Relaxed surfaces of Zr6ZnN (P-1)

Miller indices refer to the conventional cell with roughly a = 5.1 Å, b = 5.8 Å, c = 5.9 Å, alpha = 80.8°, beta = 66.8°, gamma = 89.8°. A slab's termination, or an adsorbate's site, needn't be the most stable one. Unless it was free, the lattice is the bulk crystal's, which may come from another functional.

A (201) slab (14 N, 14 Zn and 84 Zr atoms), relaxed in r2SCAN with the first 18 atoms held:
112
Lattice="10.8999 0 0 -1.9501 11.3996 0 0 0 32.7945" pbc="T T F"
N 7.267 2.701 15.126
N 6.292 8.401 15.126
Zr 3.274 1.949 16.283
Zr 8.884 3.881 16.326
Zr 2.299 7.649 16.283
Zr 7.909 9.581 16.326
Zr 7.615 0.851 16.362
Zr 1.375 4.518 16.432
Zn 4.007 5.534 16.397
Zr 6.64 6.55 16.362
Zr 0.399 10.218 16.432
Zn 3.032 11.234 16.397
Zr 0.105 1.488 16.469
Zr 5.716 3.42 16.511
Zr -0.87 7.188 16.469
Zr 4.741 9.12 16.511
N 1.723 2.668 17.668
N 0.748 8.368 17.668
N 1.179 8.567 7.901
Zr 8.746 2.303 8.258
Zr 1.207 6.665 8.582
Zn 9.633 5.184 8.698
Zr 7.98 7.495 8.722
Zr -0.604 9.299 8.723
Zr 6.12 10.077 8.703
Zr 2.204 0.682 8.766
Zr 6.763 4.554 8.822
Zr 5.776 1.553 8.916
Zr 0.725 3.208 8.897
Zr 4.786 7.272 8.928
Zr 2.629 9.62 8.889
Zn 10.384 0.181 9.056
Zr 3.725 4.29 9.156
N 7.444 2.66 9.904
N 6.461 8.362 10.038
Zr 7.989 0.761 10.965
Zr 3.316 2.05 11.031
Zr 9.017 3.834 11.033
Zr -0.71 7.318 11.213
Zr 2.498 7.523 11.224
Zr 8.069 9.539 11.17
Zr 1.379 4.566 11.288
Zr 6.797 6.524 11.275
Zr 4.872 9.204 11.349
Zr 0.7 10.243 11.306
Zr 0.3 1.504 11.415
Zn 5.241 0.113 11.541
Zr 5.993 3.245 11.483
Zn 4.281 5.471 11.629
N 0.928 8.374 12.532
N 1.883 2.717 12.583
Zn 9.468 5.395 13.435
Zr 8.734 2.044 13.623
Zr 2.343 0.845 13.788
Zr 3.456 3.878 13.765
Zr 1.151 6.544 13.83
Zr 7.883 7.605 13.818
Zr 2.524 9.529 13.783
Zr 6.801 4.549 13.902
Zr -0.658 9.186 13.874
Zr 5.956 10.254 13.862
Zr 5.639 1.492 14.016
Zr 0.342 3.392 13.999
Zr 4.672 7.247 13.974
Zn 8.554 11.375 13.984
Zr 3.342 3.821 18.821
Zr 7.673 7.677 18.795
Zr 2.375 9.577 18.779
Zn 8.411 11.093 18.811
Zr 2.059 0.815 18.933
Zr 8.673 1.883 18.921
Zr 1.213 6.519 18.892
Zr 5.491 1.539 19.012
Zr 0.132 3.464 18.977
Zr 6.864 4.524 18.964
Zr 4.559 7.19 19.03
Zr 5.672 10.224 19.007
Zr -0.719 9.025 19.171
Zn 9.446 5.674 19.359
N 6.131 8.352 20.211
N 7.087 2.695 20.262
Zn 3.734 5.598 21.166
Zr 2.022 7.823 21.311
Zn 2.773 10.955 21.254
Zr 3.143 1.865 21.445
Zr 7.715 9.564 21.379
Zr 7.314 0.826 21.489
Zr 1.218 4.544 21.52
Zr 6.636 6.502 21.507
Zr -0.055 1.529 21.625
Zr 5.516 3.546 21.57
Zr 8.725 3.751 21.581
Zr -1.002 7.234 21.762
Zr 4.698 9.019 21.763
Zr 0.026 10.307 21.829
N 1.554 2.706 22.757
N 0.571 8.408 22.89
Zr 4.289 6.778 23.638
Zn 8.531 10.888 23.738
Zr 5.386 1.448 23.905
Zr 3.229 3.797 23.866
Zr 7.289 7.861 23.897
Zr 2.239 9.516 23.878
Zr 1.252 6.515 23.973
Zr 5.81 10.386 24.029
Zr 1.894 0.991 24.092
Zr 8.619 1.77 24.072
Zr 0.034 3.574 24.072
Zn 9.281 5.885 24.097
Zr 6.807 4.403 24.213
Zr -0.731 8.765 24.536
N 6.836 2.502 24.893

A (-211) slab (6 N, 6 Zn and 36 Zr atoms), relaxed in r2SCAN with the first 16 atoms held:
48
Lattice="7.6007 0 0 -1.7691 11.2434 0 0 0 24.8994" pbc="T T F"
Zr 0.554 2.189 11.196
Zr 5.337 0.535 11.276
Zn 3.687 4.053 11.526
Zr 5.016 8.934 11.519
N 2.803 9.675 11.526
Zr 0.59 10.415 11.532
Zr 2.038 7.571 11.775
Zr -0.779 5.917 11.855
Zr 4.241 6.241 13.044
Zr 1.424 4.588 13.124
Zr 2.872 1.743 13.367
N 0.659 2.484 13.374
Zr 6.046 3.225 13.38
Zn -0.226 8.106 13.374
Zr 7.494 0.381 13.623
Zr 2.908 9.97 13.703
Zr -0.807 5.503 7.624
N 3.033 1.64 7.745
Zr 3.634 3.771 7.774
Zn 2.256 6.861 7.949
Zr 0.803 2.389 8.043
Zr 5.176 9.057 8.042
Zr 0.505 10.846 8.014
Zr 5.231 0.982 8.091
Zr 2.68 9.362 9.335
Zr -0.12 7.88 9.403
Zr 4.581 6.469 9.64
Zr 1.382 4.904 9.731
N -0.828 5.698 9.676
Zn -1.702 11.143 9.66
Zr 5.962 3.578 9.796
Zr 3.116 1.849 10.047
Zr 0.345 10.31 14.853
Zr 5.1 8.581 15.104
Zn 5.163 1.016 15.239
N 4.29 6.461 15.223
Zr 2.08 7.255 15.168
Zr 6.481 5.69 15.259
Zr 3.582 4.278 15.497
Zr 0.781 2.797 15.565
Zr 5.831 11.176 16.808
Zr 2.956 1.313 16.885
Zr 5.886 3.102 16.858
Zr 2.658 9.769 16.856
Zn 1.206 5.297 16.951
Zr -0.172 8.387 17.125
N 0.428 10.519 17.154
Zr 4.269 6.656 17.276

A (-112) slab (6 N, 6 Zn and 36 Zr atoms), relaxed in r2SCAN:
48
Lattice="7.7276 0 0 1.2663 10.272 0 0 0 26.5817" pbc="T T F"
Zr 5.006 4.106 7.917
Zr 7.077 1.699 8.232
Zr 8.105 4.476 8.236
N 4.923 1.933 8.304
Zn 5.909 7.073 8.339
Zr 3.017 9.536 8.378
Zr 2.692 2.061 8.628
Zr 6.024 10.025 9.206
Zr 8.403 7.498 9.686
Zr 2.838 4.926 9.929
N 8.336 5.185 10.227
Zr 3.932 7.66 10.213
Zn 0.111 0.12 10.316
Zr 5.085 2.615 10.518
Zr 6.133 5.356 10.62
Zr 0.592 2.974 11.149
Zr 2.817 0.302 11.504
Zr 5.938 0.573 12.211
Zr 6.253 8.141 12.161
Zr 0.962 5.897 12.305
N 4.009 8.402 12.299
Zn 3.293 3.492 12.352
Zr 1.804 8.612 12.529
Zr 3.951 6.245 13.107
Zr 6.175 3.493 13.475
Zr 0.594 1.127 14.052
Zn 6.832 6.246 14.23
N 6.117 1.336 14.283
Zr 1.436 3.842 14.276
Zr 3.873 1.597 14.421
Zr 4.188 9.165 14.371
Zr 7.309 9.436 15.078
Zr 1.806 6.764 15.433
Zr 3.993 4.382 15.962
Zr 5.041 7.123 16.064
Zn 2.287 9.618 16.266
Zr 6.194 2.079 16.368
N 1.79 4.554 16.355
Zr 7.288 4.812 16.653
Zr 1.723 2.24 16.895
Zr 5.368 9.985 17.375
Zr 7.434 7.677 17.954
Zr 7.109 0.202 18.203
Zn 4.217 2.665 18.243
Zr 2.021 5.262 18.346
N 5.203 7.805 18.278
Zr 3.048 8.039 18.349
Zr 5.12 5.632 18.664

A (213) slab (6 N, 6 Zn and 36 Zr atoms), relaxed in r2SCAN with the first 16 atoms held:
48
Lattice="7.7588 0 0 -2.3088 11.3648 0 0 0 24.5377" pbc="T T F"
Zr 2.784 1.508 11.082
Zr 7.637 0.02 11.214
Zr 5.782 2.837 11.278
N -1.595 9.356 11.373
Zn 2.284 9.356 11.373
Zr 1.095 4.511 11.468
Zr -0.759 7.327 11.532
Zr 4.093 5.839 11.664
Zr 4.597 8.75 12.873
Zr 1.691 7.262 13.006
Zr -0.164 10.078 13.069
N 2.526 5.233 13.164
Zn 6.406 5.233 13.164
Zr 5.216 0.387 13.259
Zr 3.362 3.204 13.323
Zr 0.456 1.716 13.456
Zr 1.043 4.365 7.646
Zr -0.719 7.995 7.572
Zr 2.27 9.514 7.707
Zn 4.072 6.693 7.922
N 0.196 6.197 7.966
Zr 2.823 1.225 8.128
Zr 5.882 2.575 8.116
Zr 5.329 11.122 8.06
Zr 3.489 4.156 9.298
Zr 6.371 5.416 9.31
Zr 1.649 6.946 9.454
N 4.333 2.087 9.553
Zn 0.489 2.4 9.552
Zr 4.763 8.64 9.707
Zr 5.165 0.033 9.794
Zr -0.049 9.94 9.784
Zr 5.834 3.191 14.743
Zr 0.98 4.649 14.754
Zr 3.927 5.949 14.831
Zn 2.751 0.824 14.985
N 6.666 1.137 14.984
Zr -0.718 7.643 15.084
Zr 2.319 9.173 15.228
Zr 5.201 10.433 15.24
Zr 5.117 0.649 16.422
Zr 0.417 1.999 16.409
Zr 3.361 3.467 16.477
Zn 4.618 7.896 16.616
N 0.735 8.392 16.572
Zr 6.42 5.075 16.831
Zr -0.112 10.224 16.892
Zr 1.65 6.594 16.966

A (102) slab (8 N, 8 Zn and 48 Zr atoms), relaxed in r2SCAN with the first 22 atoms held:
64
Lattice="5.7826 0 0 1.7368 19.0004 0 0 0 26.4994" pbc="T T F"
Zr 3.274 6.002 11.508
Zr 4.143 15.503 11.508
N 4.244 7.953 11.812
N 5.113 17.454 11.812
Zr 4.346 0.404 12.116
Zr 5.215 9.905 12.116
Zr 5.168 3.649 12.532
Zr 6.037 13.149 12.532
Zr 6.127 6.98 12.575
Zr 6.996 16.48 12.575
Zn 0.936 1.104 13.25
Zn 1.804 10.605 13.25
Zr 2.396 4.729 13.925
Zr 3.264 14.229 13.925
Zr 3.354 8.06 13.967
Zr 4.223 17.56 13.967
Zr 3.308 1.805 14.383
Zr 4.176 11.305 14.383
N 4.278 3.756 14.687
N 5.147 13.256 14.687
Zr 5.248 5.707 14.991
Zr 6.117 15.207 14.991
Zn 7.487 18.937 8.175
Zr 1.578 3.818 8.275
Zr 2.411 13.28 8.318
Zr 2.743 0.843 8.536
Zr 3.309 10.335 8.551
Zr 3.133 16.374 8.68
Zr 2.204 6.88 8.754
N 3.393 2.841 8.934
Zr 4.312 4.823 8.901
N 4.227 12.189 8.942
Zr 5.181 14.121 9.01
Zr 6.212 11.302 9.586
Zr 5.375 2.144 9.721
Zr 5.053 7.953 9.706
Zr 5.943 17.25 9.726
Zn 0.699 5.102 10.544
Zn 1.607 14.621 10.555
Zr 3.254 18.467 10.939
Zr 2.339 8.952 11.011
Zr 2.491 2.759 11.118
Zr 3.33 12.213 11.136
Zr 6.032 8.95 15.381
Zr 6.93 18.497 15.364
Zr 0.401 2.757 15.488
Zr 1.223 12.243 15.561
Zn 2.87 16.089 15.944
Zn 2.041 6.607 15.956
Zr 3.47 3.756 16.794
Zr 3.148 9.565 16.779
Zr 4.317 13.459 16.773
Zr 2.311 0.407 16.914
Zr 5.079 16.589 17.49
Zr 4.211 6.887 17.599
N 5.129 8.868 17.565
N 6.033 18.52 17.558
Zr 0.536 4.829 17.745
Zr 1.344 14.335 17.819
Zr 5.213 1.374 17.949
Zr 5.78 10.866 17.964
Zr 1.162 7.891 18.224
Zr 2.066 17.43 18.181
Zn 2.772 11.773 18.324

A (102) slab (4 N, 4 Zn and 24 Zr atoms), relaxed in r2SCAN with the first 13 atoms held:
32
Lattice="5.7826 0 0 0.8684 9.5002 0 0 0 25.8243" pbc="T T F"
Zr 2.362 8.927 11.05
Zr 2.452 2.758 11.092
Zr 3.274 6.002 11.508
N 4.244 7.953 11.812
Zr 4.346 0.404 12.116
Zr 5.168 3.649 12.532
Zr 6.127 6.98 12.575
Zn 0.936 1.104 13.25
Zr 2.396 4.729 13.925
Zr 3.354 8.06 13.967
Zr 3.308 1.805 14.383
N 4.278 3.756 14.687
Zr 5.248 5.707 14.991
Zn 6.533 9.421 8.031
Zr 1.53 3.765 8.264
Zr 2.641 0.795 8.534
Zr 2.216 6.902 8.702
N 3.344 2.775 8.925
Zr 4.277 4.738 8.909
Zr 5.327 2.056 9.703
Zr 5.053 7.8 9.728
Zn 0.692 5.103 10.516
Zr 6.061 8.978 15.363
Zr 0.4 2.753 15.502
Zn 2.024 6.569 15.933
Zr 3.475 3.788 16.793
Zr 2.304 0.364 16.9
Zr 4.202 7.024 17.504
N 5.147 8.975 17.555
Zr 0.513 4.842 17.752
Zr 5.201 1.336 17.934
Zr 1.19 7.895 18.181

A (1-20) slab (5 N, 5 Zn and 30 Zr atoms), relaxed in r2SCAN with the first 14 atoms held:
40
Lattice="5.9291 0 0 0.994 10.6496 0 0 0 26.6481" pbc="T T F"
N 1.503 3.351 11.645
Zr 4.325 0.62 12.502
Zr 0.647 5.168 12.665
Zr 3.472 3.673 12.855
Zn 3.005 6.702 12.895
Zr 2.539 9.73 12.935
Zr 5.363 8.236 13.126
Zr 0.691 2.134 13.288
N 4.508 10.052 14.146
Zr 1.401 7.321 15.004
Zr 2.659 1.22 15.166
Zn 5.016 2.754 15.396
Zr 4.55 5.782 15.436
Zr 6.477 10.375 15.357
Zr 5.664 8.745 7.472
Zr 1.351 2.523 7.825
Zn 4.071 3.776 7.92
Zr 6.148 5.683 8.086
Zr 3.309 6.974 8.09
Zr 2.66 10.071 8.143
Zr 4.403 0.932 8.433
N 5.308 7.386 9.138
Zr 2.244 4.539 9.904
Zr 4.361 9.104 10.237
Zr 1.343 7.629 10.293
Zr 5.456 3.016 10.473
Zn 1.111 10.43 10.488
Zr 2.287 1.537 10.591
Zr 4.557 6.067 10.772
Zr 1.542 4.296 15.606
Zr 3.716 8.87 15.849
N 0.626 6.029 16.626
Zr 0.647 1.85 17.595
Zr 3.475 3.472 17.651
Zr 2.648 6.509 17.687
Zr 5.688 7.695 17.665
Zn 1.84 9.542 17.872
Zr 3.7 0.089 18.099
N 2.582 1.707 18.211
Zr 6.149 4.825 18.358

A (012) slab (8 N, 8 Zn and 48 Zr atoms), relaxed in r2SCAN with the first 30 atoms held:
64
Lattice="10.176 0 0 -2.2671 11.9215 0 0 0 25.4148" pbc="T T F"
Zr -0.068 8.585 11.018
Zr 5.02 8.585 11.018
Zr 0.155 11.845 11.058
Zr 5.243 11.845 11.058
Zr -0.191 5.318 11.341
Zr 4.897 5.318 11.341
Zn 2.382 3.568 11.406
Zn 7.47 3.568 11.406
Zr -0.133 1.818 11.47
Zr 4.955 1.818 11.47
Zr 2.342 7.212 11.753
Zr 7.43 7.212 11.753
Zr 2.565 10.472 11.793
Zr 7.653 10.472 11.793
N 0.991 0.189 12.707
N 6.079 0.189 12.707
Zr 2.237 1.827 13.622
Zr 7.325 1.827 13.622
Zr 2.461 5.086 13.662
Zr 7.549 5.086 13.662
Zr -0.153 10.481 13.945
Zr 4.935 10.481 13.945
Zn 2.42 8.731 14.009
Zn 7.508 8.731 14.009
Zr -0.095 6.981 14.074
Zr 4.993 6.981 14.074
Zr 4.647 0.454 14.357
Zr 9.735 0.454 14.357
Zr -0.217 3.714 14.396
Zr 4.871 3.714 14.396
N 3.971 1.832 7.964
Zr 5.016 3.508 8.432
Zr -0.06 6.748 8.392
Zr 5.01 6.89 8.359
Zr -0.22 3.714 8.498
Zn 5.04 10.235 8.669
Zn 0.003 10.268 8.681
Zr 4.835 0.215 8.81
Zr 9.981 0.013 8.999
Zr 2.212 2.066 9.017
Zr 2.55 8.634 9.084
Zr 7.675 8.691 9.106
Zr 7.508 2.034 9.224
Zr 2.459 5.339 9.231
Zr 7.516 5.406 9.24
N -1.313 6.981 10.092
N 3.77 6.956 10.081
N 1.032 5.343 15.334
N 6.115 5.318 15.323
Zr 7.462 6.893 16.175
Zr 2.344 6.96 16.184
Zr 7.47 10.265 16.191
Zr 7.303 3.608 16.309
Zr 2.252 3.665 16.331
Zr 7.264 0.364 16.416
Zr 2.591 10.233 16.397
Zr 2.234 0.162 16.604
Zn 4.8 2.031 16.734
Zn -0.238 2.063 16.745
Zr 5.022 8.584 16.916
Zr 4.862 5.551 17.023
Zr -0.214 8.791 16.983
Zr -0.207 5.408 17.056
N 0.832 10.467 17.451

A (211) slab (5 N, 5 Zn and 30 Zr atoms), relaxed in r2SCAN:
40
Lattice="7.6007 0 0 1.3174 8.9067 0 0 0 26.2704" pbc="T T F"
Zr 2.398 3.701 7.686
Zr 5.011 8.797 8.138
N 2.211 5.565 8.486
Zr 7.539 5.893 8.458
Zn 1.479 1.392 8.827
Zr 6.656 2.94 8.794
Zr 4.442 5.324 9.254
Zr 2.353 7.588 9.252
Zr 7.368 8.848 9.753
Zr 3.916 2.257 10.145
Zr 1.536 4.448 10.449
N 6.126 1.899 10.751
Zr 4.587 7.975 11.138
Zn 6.969 6.462 11.167
Zr 0.657 1.509 11.469
Zr 6.203 3.917 11.625
Zr 3.648 5.107 12.297
Zr 1.638 7.493 12.41
Zr 5.4 0.888 12.661
Zn 3.087 2.635 13.135
N 3.745 7.088 13.135
Zr 0.773 4.382 13.609
Zr 5.852 6.684 13.86
Zr 2.525 0.164 13.974
Zr 7.571 1.354 14.645
Zr 5.516 3.761 14.801
Zr 2.903 6.202 15.132
Zn 8.123 7.715 15.103
N 7.648 3.371 15.519
Zr 4.637 0.822 15.822
Zr 2.257 3.014 16.126
Zr 7.723 5.329 16.517
Zr 5.137 6.589 17.018
Zr 3.049 8.853 17.016
Zn 4.694 3.878 17.443
Zr 7.117 2.33 17.476
Zr 7.552 8.284 17.812
N 5.279 8.612 17.784
Zr 2.479 5.38 18.132
Zr 3.775 1.57 18.584
